Relaxed structures: Cmcm Y3Ge4(001) on P31c Si3N4(10-10)

4 cells of Y3Ge4(001) on 2 of Si3N4(10-10), with [1-10] along [0001]; the film is strained by +2.0% and −1.4% in the plane and +0.0% along its normal. The learned potential PET-MAD placed the film on the substrate, for up to three pairs of terminations. DFT then relaxed up to 6 Å on each side of the interface, with the rest of the substrate held and the rest of the film rigid, and the same atoms of each slab alone.

The interface (32 Ge, 96 N, 72 Si and 24 Y atoms), relaxed in r2SCAN+rVV10:
224
Lattice="5.6136 0 0 0 15.4883 0 0 0 48" pbc="T T F"
Si 5.57 0.753 7.126
Si 5.57 8.497 7.126
N 1.598 1.053 7.268
N 1.598 8.797 7.268
N 2.188 3.832 7.403
N 2.188 11.576 7.403
N 4.275 1.631 7.598
N 0.08 6.882 7.617
N 4.275 9.376 7.598
N 0.08 14.626 7.617
Si 2.639 2.337 7.75
Si 2.639 10.081 7.75
N 2.951 6.314 7.974
N 2.951 14.058 7.974
Si 1.681 7.311 8.228
Si 1.681 15.055 8.228
Si 2.659 4.718 8.718
Si 4.455 6.425 8.737
Si 2.659 12.462 8.718
Si 4.455 14.169 8.737
Si 4.406 1.581 9.416
N 4.346 4.861 9.414
Si 4.406 9.325 9.416
N 4.346 12.605 9.414
N 2.893 2.305 9.567
N 2.893 10.049 9.567
N 0.167 2.429 9.905
N 1.585 7.73 9.898
N 4.462 7.704 9.912
N 0.167 10.174 9.905
N 4.462 15.448 9.912
N 1.585 15.474 9.898
N 1.467 4.974 10.031
N 1.467 12.718 10.031
Si 5.582 4.106 10.343
Si 5.582 11.85 10.343
Si 1.6 1.611 10.429
Si 1.6 9.356 10.429
Si 1.617 6.413 10.982
Si 1.617 14.157 10.982
Si 4.442 7.4 11.584
Si 4.442 15.145 11.584
N 0.223 6.506 12.003
N 3.018 6.502 11.98
N 0.223 14.25 12.003
N 3.018 14.246 11.98
N 5.298 3.872 12.075
N 5.298 11.616 12.075
N 1.53 1.687 12.15
N 1.53 9.431 12.15
N 4.337 1.158 12.456
N 4.337 8.902 12.456
Si 5.612 2.301 12.726
Si 5.612 10.045 12.726
Si 5.612 5.221 13.11
Si 5.612 12.966 13.11
Si 2.806 1.349 13.276
Si 2.806 9.093 13.276
Si 2.806 6.173 13.66
Si 2.806 13.917 13.66
N 1.53 5.03 13.93
N 1.53 12.774 13.93
N 4.337 5.559 14.235
N 4.337 13.303 14.235
N 2.491 0 14.311
N 2.491 7.744 14.311
N 3.025 2.628 14.433
N 0.218 2.664 14.412
N 0.218 10.409 14.412
N 3.025 10.372 14.433
Si 1.64 3.558 14.847
Si 1.64 11.303 14.847
Si 4.447 2.557 15.425
Si 4.447 10.301 15.425
Si 2.806 0.222 15.997
Si 4.447 5.501 15.968
Si 2.806 7.966 15.997
Si 4.447 13.245 15.968
N 4.337 1.028 16.241
N 4.337 8.772 16.241
N 1.644 3.872 16.546
N 4.45 3.872 16.546
N 3.025 6.324 16.525
N 1.644 11.616 16.546
N 4.45 11.616 16.546
N 3.025 14.068 16.525
N 0.218 6.324 16.567
N 0.218 14.068 16.567
N 1.53 1.028 16.851
N 1.53 8.772 16.851
Si 5.612 0.222 17.096
Si 1.64 5.501 17.124
Si 5.612 7.966 17.096
Si 1.64 13.245 17.124
Si 1.64 2.557 17.668
Si 1.64 10.301 17.668
Si 4.447 3.558 18.246
Si 4.447 11.303 18.246
N 0.218 2.628 18.659
N 3.025 2.664 18.68
N 0.218 10.372 18.659
N 3.025 10.409 18.68
N 5.298 0 18.782
N 5.298 7.744 18.782
N 1.53 5.559 18.857
N 1.53 13.303 18.857
N 4.337 5.03 19.162
N 4.337 12.774 19.162
Si 5.612 6.173 19.433
Si 5.612 13.917 19.433
Si 5.612 1.349 19.817
Si 5.612 9.093 19.817
Si 2.806 5.221 19.982
Si 2.806 12.966 19.982
Si 2.806 2.301 20.366
Si 2.806 10.045 20.366
N 1.53 1.158 20.637
N 1.53 8.902 20.637
N 4.327 1.68 20.927
N 2.495 3.878 21.031
N 4.366 9.482 20.955
N 0.233 6.507 21.108
N 3.035 6.509 21.101
N 2.514 11.626 21.055
N 3.02 14.245 21.141
N 0.203 14.266 21.127
Si 1.645 7.408 21.543
Si 1.629 15.172 21.541
Si 4.447 6.412 22.089
Si 4.428 14.203 22.155
Si 4.453 1.654 22.653
Si 2.806 4.095 22.724
Si 4.452 9.396 22.683
Si 2.784 11.859 22.77
N 4.331 4.923 22.967
N 0.25 2.492 23.145
N 4.28 12.737 23.11
N 1.632 0.023 23.216
N 3.037 2.459 23.25
N 1.655 7.672 23.237
N 4.435 7.739 23.157
N 3.007 10.19 23.234
N 4.458 0.049 23.259
N 0.15 10.078 23.578
N 1.557 4.865 23.661
N 1.549 12.666 23.679
Si 1.608 1.651 23.778
Si 5.603 4.073 23.819
Si 1.682 9.288 23.803
Si 5.522 12.457 24.327
Si 1.662 14.24 24.385
Si 1.582 6.408 24.459
Si 4.496 7.394 24.817
Si 4.46 15.162 24.957
N 0.125 14.055 25.208
N 5.112 3.698 25.4
N 0.146 6.449 25.373
Si 5.529 9.996 25.366
N 1.445 1.629 25.532
N 2.97 6.765 25.475
N 2.902 14.621 25.469
N 1.51 9.259 25.563
N 4.337 8.861 25.736
N 5.253 11.577 25.767
N 4.367 1.013 26.092
Si 5.562 2.305 26.222
Si 2.575 0.619 26.395
Si 2.807 8.382 26.388
Y 4.382 5.233 26.71
Y 0.092 12.834 27.583
Ge 2.509 11.34 28.429
Ge 1.614 15.381 28.449
Ge 0.147 3.418 28.545
Y 0.986 8.791 28.459
Y 4.407 0.793 28.603
Ge 3.883 7.626 28.61
Ge 4.002 3.054 30.442
Y 5.355 5.773 30.412
Ge 2.39 6.992 30.427
Ge 1.027 10.941 30.428
Y 2.653 13.555 30.472
Y 3.94 9.82 30.558
Ge 5.338 14.502 30.61
Y 1.371 1.904 30.676
Ge 3.974 7.51 32.45
Ge 5.451 3.637 32.474
Ge 2.565 11.379 32.525
Ge 1.267 15.183 32.535
Y 4.113 0.828 32.71
Y 2.671 4.787 32.701
Y 1.203 8.641 32.69
Y 5.429 12.506 32.751
Ge 1.658 2.158 34.058
Ge 0.254 6.03 34.058
Ge 4.464 9.902 34.058
Ge 3.061 13.774 34.058
Y 4.918 3.426 35.433
Y 3.515 7.298 35.433
Y 2.111 11.17 35.433
Y 0.708 15.042 35.433
Ge 3.543 0.687 35.614
Ge 2.14 4.559 35.614
Ge 0.736 8.431 35.614
Ge 4.947 12.303 35.614
Y 2.128 2.349 37.563
Y 0.725 6.221 37.563
Y 4.935 10.093 37.563
Y 3.531 13.965 37.563
Ge 5.088 1.294 37.66
Ge 3.684 5.166 37.66
Ge 2.281 9.038 37.66
Ge 0.878 12.91 37.66
Ge 3.532 0.682 39.587
Ge 2.129 4.554 39.587
Ge 0.725 8.426 39.587
Ge 4.936 12.298 39.587
Y 4.956 3.438 39.818
Y 3.552 7.31 39.818
Y 2.149 11.182 39.818
Y 0.746 15.054 39.818
Ge 2.196 2.382 40.908
Ge 0.793 6.254 40.908
Ge 5.003 10.126 40.908
Ge 3.6 13.998 40.908

The strained slab of Cmcm Y3Ge4(001) alone (32 Ge and 24 Y atoms), relaxed in r2SCAN+rVV10:
56
Lattice="5.6136 0 0 0 15.4883 0 0 0 25.6" pbc="T T F"
Y 4.044 0.949 6.595
Ge 5.34 3.636 6.584
Y 2.64 4.82 6.595
Ge 3.937 7.508 6.584
Y 1.237 8.692 6.595
Ge 2.534 11.38 6.583
Y 5.448 12.564 6.595
Ge 1.131 15.252 6.583
Ge 3.878 3.08 8.59
Ge 2.474 6.952 8.59
Ge 1.071 10.824 8.589
Ge 5.281 14.696 8.589
Y 1.179 1.984 8.651
Y 5.389 5.856 8.651
Y 3.986 9.728 8.651
Y 2.582 13.6 8.65
Ge 5.426 3.683 10.653
Ge 4.023 7.555 10.653
Ge 2.619 11.427 10.652
Ge 1.216 15.299 10.652
Y 4.061 0.938 10.818
Y 2.658 4.81 10.819
Y 1.254 8.682 10.819
Y 5.465 12.554 10.818
Ge 1.665 2.216 12.175
Ge 0.261 6.088 12.175
Ge 4.472 9.96 12.175
Ge 3.068 13.832 12.175
Y 4.926 3.484 13.549
Y 3.522 7.356 13.549
Y 2.119 11.229 13.549
Y 0.715 15.101 13.549
Ge 3.55 0.745 13.731
Ge 2.147 4.617 13.731
Ge 0.744 8.489 13.731
Ge 4.954 12.361 13.731
Y 2.135 2.407 15.679
Y 0.732 6.279 15.679
Y 4.942 10.151 15.679
Y 3.539 14.024 15.679
Ge 5.095 1.352 15.777
Ge 3.692 5.224 15.777
Ge 2.288 9.096 15.777
Ge 0.885 12.968 15.777
Ge 3.54 0.74 17.703
Ge 2.136 4.613 17.703
Ge 0.733 8.485 17.703
Ge 4.943 12.357 17.703
Y 4.963 3.496 17.934
Y 3.56 7.368 17.934
Y 2.156 11.24 17.934
Y 0.753 15.112 17.934
Ge 2.204 2.44 19.025
Ge 0.8 6.312 19.025
Ge 5.01 10.184 19.025
Ge 3.607 14.056 19.025

The interface (32 Ge, 96 N, 72 Si and 24 Y atoms), relaxed in r2SCAN+rVV10:
224
Lattice="5.6136 0 0 0 15.4883 0 0 0 48" pbc="T T F"
Si 5.57 0.753 7.402
Si 5.57 8.497 7.402
N 1.598 1.053 7.544
N 1.598 8.797 7.544
N 2.188 3.832 7.679
N 2.188 11.576 7.679
N 4.275 1.631 7.874
N 0.08 6.882 7.893
N 4.275 9.376 7.874
N 0.08 14.626 7.893
Si 2.639 2.337 8.026
Si 2.639 10.081 8.026
N 2.951 6.314 8.251
N 2.951 14.058 8.251
Si 1.681 7.311 8.504
Si 1.681 15.055 8.504
Si 2.659 4.718 8.994
Si 4.455 6.425 9.013
Si 2.659 12.462 8.994
Si 4.455 14.169 9.013
Si 4.406 1.581 9.692
N 4.346 4.861 9.689
Si 4.406 9.325 9.692
N 4.346 12.605 9.689
N 2.893 2.305 9.843
N 2.893 10.049 9.843
N 0.167 2.429 10.181
N 1.585 7.73 10.174
N 4.462 7.704 10.188
N 0.167 10.174 10.181
N 4.462 15.448 10.188
N 1.585 15.474 10.174
N 1.467 4.974 10.307
N 1.467 12.718 10.307
Si 5.582 4.106 10.619
Si 5.582 11.85 10.619
Si 1.6 1.611 10.705
Si 1.6 9.356 10.705
Si 1.617 6.413 11.258
Si 1.617 14.157 11.258
Si 4.442 7.4 11.86
Si 4.442 15.145 11.86
N 0.223 6.506 12.279
N 3.018 6.502 12.256
N 0.223 14.25 12.279
N 3.018 14.246 12.256
N 1.53 1.687 12.426
N 5.298 3.872 12.351
N 1.53 9.431 12.426
N 5.298 11.616 12.351
N 4.337 1.158 12.731
N 4.337 8.902 12.731
Si 5.612 2.301 13.002
Si 5.612 10.045 13.002
Si 5.612 5.221 13.386
Si 5.612 12.966 13.386
Si 2.806 1.349 13.552
Si 2.806 9.093 13.552
Si 2.806 6.173 13.936
Si 2.806 13.917 13.936
N 1.53 5.03 14.206
N 1.53 12.774 14.206
N 4.337 5.559 14.511
N 4.337 13.303 14.511
N 2.491 0 14.587
N 2.491 7.744 14.587
N 3.025 2.628 14.709
N 0.218 2.664 14.688
N 0.218 10.409 14.688
N 3.025 10.372 14.709
Si 1.64 3.558 15.123
Si 1.64 11.303 15.123
Si 4.447 2.557 15.701
Si 4.447 10.301 15.701
Si 4.447 5.501 16.244
Si 4.447 13.245 16.244
Si 2.806 0.222 16.273
Si 2.806 7.966 16.273
N 4.337 1.028 16.517
N 4.337 8.772 16.517
N 1.644 3.872 16.822
N 4.45 3.872 16.822
N 0.218 6.324 16.843
N 3.025 6.324 16.801
N 1.644 11.616 16.822
N 4.45 11.616 16.822
N 0.218 14.068 16.843
N 3.025 14.068 16.801
N 1.53 1.028 17.127
N 1.53 8.772 17.127
Si 5.612 0.222 17.372
Si 1.64 5.501 17.4
Si 5.612 7.966 17.372
Si 1.64 13.245 17.4
Si 1.64 2.557 17.944
Si 1.64 10.301 17.944
Si 4.447 3.558 18.522
Si 4.447 11.303 18.522
N 0.218 2.628 18.935
N 0.218 10.372 18.935
N 3.025 2.664 18.956
N 3.025 10.409 18.956
N 5.298 0 19.058
N 1.53 5.559 19.133
N 5.298 7.744 19.058
N 1.53 13.303 19.133
N 4.337 5.03 19.438
N 4.337 12.774 19.438
Si 5.612 6.173 19.709
Si 5.612 13.917 19.709
Si 5.612 1.349 20.093
Si 5.612 9.093 20.093
Si 2.806 5.221 20.258
Si 2.806 12.966 20.258
Si 2.806 2.301 20.642
Si 2.806 10.045 20.642
N 1.53 1.158 20.913
N 1.53 8.902 20.913
N 4.34 1.719 21.189
N 4.337 9.431 21.225
N 2.501 3.885 21.306
N 2.504 11.618 21.318
N 0.213 6.539 21.404
N 3.03 6.501 21.439
N 0.248 14.243 21.382
N 3.04 14.242 21.391
Si 1.638 7.432 21.837
Si 1.655 15.163 21.824
Si 4.453 6.463 22.441
Si 4.465 14.155 22.367
Si 4.454 1.67 22.909
Si 2.834 4.118 22.991
Si 4.463 9.414 22.959
Si 2.808 11.853 23.019
N 4.356 4.942 23.292
N 4.341 12.67 23.272
N 4.471 0.03 23.388
N 0.234 2.506 23.484
N 3.027 2.471 23.485
N 1.625 7.746 23.533
N 0.24 10.235 23.54
N 3.034 10.204 23.548
N 1.658 15.479 23.506
N 4.467 7.795 23.574
N 1.593 4.925 23.909
N 1.564 12.64 23.947
Si 1.629 1.629 24.039
Si 0.05 4.117 24.099
Si 1.628 9.379 24.101
Si 5.612 11.86 24.18
Si 1.63 6.464 24.713
Si 1.615 14.205 24.73
Si 4.489 15.217 25.054
Si 4.478 7.483 25.282
N 0.159 14.286 25.588
N 0.178 6.482 25.656
N 2.997 14.556 25.748
N 1.471 1.595 25.772
N 5.38 3.821 25.795
N 2.922 6.897 25.785
N 5.176 11.521 25.804
N 4.27 1.201 25.876
N 1.498 9.342 25.87
Si 5.556 2.191 26.365
N 4.383 8.801 26.509
Si 0.043 10.088 26.532
Si 2.746 0.729 26.629
Si 2.624 8.353 26.777
Ge 5.193 5.222 26.941
Y 4.58 13.193 27.116
Ge 4.881 2.206 28.635
Ge 0.603 11.045 28.856
Ge 1.921 13.145 28.896
Y 4.812 8.599 29.023
Ge 2.016 7.556 29.096
Ge 3.639 11.304 29.321
Y 2.101 1.012 29.409
Y 3.541 4.87 29.397
Ge 4.92 15.29 29.446
Ge 0.85 3.91 29.46
Ge 3.611 7.095 31.324
Y 2.048 9.875 31.279
Y 0.707 6.051 31.436
Y 3.485 13.681 31.389
Y 4.879 2.147 31.531
Ge 2.204 3.197 31.496
Ge 4.95 10.97 31.479
Ge 0.75 14.8 31.453
Ge 0.644 3.82 33.436
Ge 2.047 7.692 33.436
Ge 3.451 11.564 33.436
Ge 4.854 15.436 33.436
Y 2.015 1.079 33.617
Y 3.419 4.951 33.617
Y 4.822 8.823 33.617
Y 0.612 12.696 33.617
Ge 4.375 2.356 34.983
Ge 0.165 6.228 34.983
Ge 1.568 10.1 34.983
Ge 2.972 13.972 34.983
Y 1.113 3.648 36.361
Y 2.516 7.52 36.361
Y 3.92 11.392 36.361
Y 5.323 15.264 36.361
Ge 2.485 0.902 36.519
Ge 3.888 4.774 36.519
Ge 5.292 8.646 36.519
Ge 1.081 12.518 36.519
Y 3.864 2.586 38.535
Y 5.268 6.459 38.535
Y 1.058 10.331 38.535
Y 2.461 14.203 38.535
Ge 0.948 1.502 38.569
Ge 2.351 5.374 38.569
Ge 3.755 9.246 38.569
Ge 5.158 13.118 38.569
Ge 2.439 0.941 40.59
Y 1.149 3.628 40.589
Ge 3.842 4.813 40.59
Y 2.553 7.5 40.589
Ge 5.246 8.685 40.59
Y 3.956 11.372 40.589
Ge 1.036 12.557 40.59
Y 5.36 15.244 40.589

The strained slab of Cmcm Y3Ge4(001) alone (32 Ge and 24 Y atoms), relaxed in r2SCAN+rVV10:
56
Lattice="5.6136 0 0 0 15.4883 0 0 0 25.6" pbc="T T F"
Ge 4.899 2.322 6.591
Ge 0.689 6.194 6.591
Ge 2.092 10.066 6.591
Ge 3.496 13.938 6.591
Y 2.059 1.255 7.688
Y 3.463 5.127 7.688
Y 4.866 8.999 7.688
Y 0.656 12.871 7.688
Ge 4.845 0.14 7.902
Ge 0.635 4.012 7.902
Ge 2.038 7.884 7.902
Ge 3.442 11.756 7.902
Ge 2.157 3.413 9.819
Ge 3.561 7.285 9.819
Ge 4.964 11.157 9.819
Ge 0.754 15.03 9.819
Y 4.832 2.342 9.946
Y 0.622 6.214 9.946
Y 2.025 10.086 9.946
Y 3.428 13.958 9.946
Ge 4.851 0.132 11.871
Ge 0.641 4.004 11.871
Ge 2.044 7.876 11.871
Ge 3.448 11.748 11.871
Y 2.013 1.264 12.052
Y 3.416 5.136 12.052
Y 4.819 9.008 12.052
Y 0.609 12.88 12.052
Ge 4.372 2.54 13.418
Ge 0.162 6.412 13.418
Ge 1.565 10.284 13.418
Ge 2.969 14.156 13.418
Y 1.11 3.832 14.796
Y 2.513 7.704 14.796
Y 3.917 11.576 14.796
Y 5.32 15.448 14.796
Ge 2.482 1.086 14.954
Ge 3.885 4.958 14.954
Ge 5.289 8.83 14.954
Ge 1.079 12.702 14.954
Ge 0.945 1.686 17.004
Y 3.861 2.771 16.971
Ge 2.348 5.558 17.004
Y 5.265 6.643 16.971
Ge 3.752 9.43 17.004
Y 1.055 10.515 16.971
Ge 5.155 13.302 17.004
Y 2.458 14.387 16.971
Ge 2.436 1.125 19.025
Y 1.146 3.812 19.024
Ge 3.839 4.997 19.025
Y 2.55 7.684 19.024
Ge 5.243 8.869 19.025
Y 3.953 11.556 19.024
Ge 1.032 12.741 19.025
Y 5.357 15.428 19.024

The interface (32 Ge, 96 N, 72 Si and 24 Y atoms), relaxed in r2SCAN+rVV10:
224
Lattice="5.6136 0 0 0 15.4883 0 0 0 48" pbc="T T F"
Si 5.57 0.753 7.387
Si 5.57 8.497 7.387
N 1.598 1.053 7.529
N 1.598 8.797 7.529
N 2.188 3.832 7.664
N 2.188 11.576 7.664
N 4.275 1.631 7.859
N 0.08 6.882 7.878
N 4.275 9.376 7.859
N 0.08 14.626 7.878
Si 2.639 2.337 8.011
Si 2.639 10.081 8.011
N 2.951 6.314 8.235
N 2.951 14.058 8.235
Si 1.681 7.311 8.489
Si 1.681 15.055 8.489
Si 2.659 4.718 8.979
Si 4.455 6.425 8.998
Si 2.659 12.462 8.979
Si 4.455 14.169 8.998
Si 4.406 1.581 9.677
N 4.346 4.861 9.674
Si 4.406 9.325 9.677
N 4.346 12.605 9.674
N 2.893 2.305 9.828
N 2.893 10.049 9.828
N 0.167 2.429 10.166
N 1.585 7.73 10.159
N 4.462 7.704 10.172
N 0.167 10.174 10.166
N 4.462 15.448 10.172
N 1.585 15.474 10.159
N 1.467 4.974 10.292
N 1.467 12.718 10.292
Si 5.582 4.106 10.604
Si 5.582 11.85 10.604
Si 1.6 1.611 10.69
Si 1.6 9.356 10.69
Si 1.617 6.413 11.242
Si 1.617 14.157 11.242
Si 4.442 7.4 11.845
Si 4.442 15.145 11.845
N 3.018 6.502 12.241
N 3.018 14.246 12.241
N 5.298 3.872 12.336
N 0.223 6.506 12.264
N 5.298 11.616 12.336
N 0.223 14.25 12.264
N 1.53 1.687 12.411
N 1.53 9.431 12.411
N 4.337 1.158 12.716
N 4.337 8.902 12.716
Si 5.612 2.301 12.987
Si 5.612 10.045 12.987
Si 5.612 5.221 13.371
Si 5.612 12.966 13.371
Si 2.806 1.349 13.537
Si 2.806 9.093 13.537
Si 2.806 6.173 13.921
Si 2.806 13.917 13.921
N 1.53 5.03 14.191
N 1.53 12.774 14.191
N 4.337 5.559 14.496
N 4.337 13.303 14.496
N 2.491 0 14.572
N 2.491 7.744 14.572
N 3.025 2.628 14.694
N 0.218 2.664 14.673
N 0.218 10.409 14.673
N 3.025 10.372 14.694
Si 1.64 3.558 15.108
Si 1.64 11.303 15.108
Si 4.447 2.557 15.686
Si 4.447 10.301 15.686
Si 4.447 5.501 16.229
Si 4.447 13.245 16.229
Si 2.806 0.222 16.258
Si 2.806 7.966 16.258
N 4.337 1.028 16.502
N 4.337 8.772 16.502
N 1.644 3.872 16.807
N 4.45 3.872 16.807
N 0.218 6.324 16.828
N 3.025 6.324 16.786
N 1.644 11.616 16.807
N 4.45 11.616 16.807
N 0.218 14.068 16.828
N 3.025 14.068 16.786
N 1.53 1.028 17.112
N 1.53 8.772 17.112
Si 5.612 0.222 17.357
Si 1.64 5.501 17.385
Si 5.612 7.966 17.357
Si 1.64 13.245 17.385
Si 1.64 2.557 17.928
Si 1.64 10.301 17.928
Si 4.447 3.558 18.507
Si 4.447 11.303 18.507
N 0.218 2.628 18.92
N 3.025 2.664 18.941
N 0.218 10.372 18.92
N 3.025 10.409 18.941
N 5.298 0 19.043
N 5.298 7.744 19.043
N 1.53 5.559 19.118
N 1.53 13.303 19.118
N 4.337 5.03 19.423
N 4.337 12.774 19.423
Si 5.612 6.173 19.694
Si 5.612 13.917 19.694
Si 5.612 1.349 20.078
Si 5.612 9.093 20.078
Si 2.806 5.221 20.243
Si 2.806 12.966 20.243
Si 2.806 2.301 20.627
Si 2.806 10.045 20.627
N 1.53 1.158 20.898
N 1.53 8.902 20.898
N 4.348 1.728 21.198
N 4.329 9.409 21.189
N 2.498 3.882 21.302
N 2.506 11.625 21.29
N 0.218 6.52 21.38
N 3.044 6.496 21.401
N 0.24 14.246 21.375
N 3.029 14.237 21.395
Si 1.646 7.405 21.79
Si 1.647 15.175 21.827
Si 4.457 6.442 22.417
Si 4.46 14.155 22.367
Si 4.453 1.669 22.931
Si 4.429 9.399 22.919
Si 2.817 4.113 22.999
Si 2.795 11.867 22.989
N 4.348 4.932 23.277
N 4.315 12.689 23.315
N 4.472 0.021 23.396
N 3.003 10.205 23.442
N 1.649 0.009 23.518
N 3.016 2.466 23.515
N 1.63 7.724 23.468
N 4.451 7.771 23.539
N 0.172 10.276 23.476
N 0.216 2.493 23.584
N 1.582 4.922 23.927
Si 1.579 9.386 23.897
N 1.535 12.633 23.91
Si 1.632 1.636 24.116
Si 0.017 4.14 24.17
Si 5.588 11.865 24.226
Si 1.616 6.481 24.707
Si 1.626 14.181 24.693
Si 4.482 15.138 25.051
Si 4.486 7.439 25.25
N 1.49 9.375 25.59
N 0.203 14.296 25.593
N 0.197 6.498 25.656
N 2.983 14.514 25.709
N 5.294 3.847 25.836
N 2.904 6.91 25.839
N 4.249 1.12 25.899
N 1.471 1.6 25.92
N 5.29 11.552 25.93
N 4.339 8.916 26.217
Si 5.439 2.231 26.344
Si 0.119 9.981 26.399
Si 2.645 8.585 26.529
Si 2.751 0.568 26.614
Ge 5.536 5.233 27.175
Y 5.152 13.252 27.397
Y 2.866 6.188 28.316
Ge 2.305 12.718 28.448
Ge 1.381 9.146 28.516
Ge 4.487 2.026 28.612
Y 1.649 2.513 28.59
Y 4.085 10.159 28.721
Ge 2.695 15.291 29.014
Ge 4.903 7.668 30.067
Ge 0.529 11.887 30.176
Ge 3.375 4.038 30.331
Y 4.591 1.25 31.266
Y 0.363 5.153 31.292
Y 1.72 9.006 31.333
Y 3.261 12.878 31.262
Ge 1.755 2.344 31.536
Ge 3.118 6.328 31.507
Ge 0.416 14.116 31.47
Ge 4.508 10.06 31.558
Y 1.791 0.168 33.495
Ge 0.252 2.965 33.496
Y 3.194 4.04 33.495
Ge 1.655 6.837 33.496
Y 4.597 7.912 33.495
Ge 3.058 10.709 33.496
Y 0.387 11.785 33.495
Ge 4.462 14.582 33.496
Ge 1.776 2.386 35.494
Ge 3.179 6.258 35.494
Ge 4.582 10.13 35.494
Ge 0.372 14.002 35.494
Y 4.614 1.254 35.675
Y 0.404 5.126 35.675
Y 1.807 8.999 35.675
Y 3.211 12.871 35.675
Ge 3.677 3.829 37.072
Ge 5.081 7.701 37.072
Ge 0.871 11.573 37.072
Ge 2.274 15.445 37.072
Y 1.329 2.535 38.431
Y 2.733 6.407 38.431
Y 4.136 10.279 38.431
Y 5.539 14.151 38.431
Ge 4.166 1.409 38.607
Ge 5.569 5.281 38.607
Ge 1.359 9.153 38.607
Ge 2.763 13.025 38.607
Y 4.193 3.602 40.579
Y 5.596 7.474 40.579
Y 1.386 11.346 40.579
Y 2.789 15.218 40.579
Ge 5.562 0.876 40.655
Ge 1.352 4.748 40.655
Ge 2.755 8.62 40.655
Ge 4.159 12.492 40.655

The strained slab of Cmcm Y3Ge4(001) alone (32 Ge and 24 Y atoms), relaxed in r2SCAN+rVV10:
56
Lattice="5.6136 0 0 0 15.4883 0 0 0 25.6" pbc="T T F"
Ge 4.361 1.012 6.575
Ge 0.152 4.884 6.574
Ge 1.556 8.755 6.572
Ge 2.96 12.629 6.574
Y 1.443 2.166 7.079
Y 2.847 6.038 7.079
Y 4.251 9.91 7.079
Y 0.041 13.782 7.079
Ge 1.3 11.058 7.75
Ge 4.105 3.315 7.755
Ge 5.509 7.187 7.753
Ge 2.701 14.931 7.756
Y 4.574 0.939 9.701
Y 0.364 4.811 9.701
Y 1.767 8.683 9.7
Y 3.17 12.555 9.701
Ge 1.713 2.087 9.966
Ge 3.117 5.96 9.966
Ge 4.52 9.832 9.966
Ge 0.309 13.704 9.966
Ge 0.198 2.671 11.88
Y 3.14 3.746 11.879
Ge 1.601 6.543 11.88
Y 4.543 7.618 11.879
Ge 3.004 10.415 11.88
Y 0.333 11.49 11.879
Ge 4.408 14.287 11.88
Y 1.737 15.362 11.879
Ge 1.722 2.091 13.878
Ge 3.125 5.963 13.878
Ge 4.528 9.835 13.878
Ge 0.318 13.707 13.878
Y 4.56 0.96 14.059
Y 0.35 4.832 14.059
Y 1.753 8.704 14.059
Y 3.157 12.576 14.059
Ge 3.623 3.534 15.456
Ge 5.027 7.406 15.456
Ge 0.817 11.278 15.456
Ge 2.22 15.15 15.456
Y 1.275 2.24 16.815
Y 2.679 6.112 16.815
Y 4.082 9.984 16.815
Y 5.485 13.856 16.815
Ge 4.112 1.114 16.991
Ge 5.515 4.986 16.991
Ge 1.305 8.858 16.991
Ge 2.709 12.731 16.991
Ge 5.508 0.581 19.039
Y 4.139 3.307 18.963
Ge 1.298 4.453 19.039
Y 5.542 7.179 18.963
Ge 2.701 8.325 19.039
Y 1.332 11.051 18.963
Ge 4.104 12.198 19.039
Y 2.735 14.923 18.963
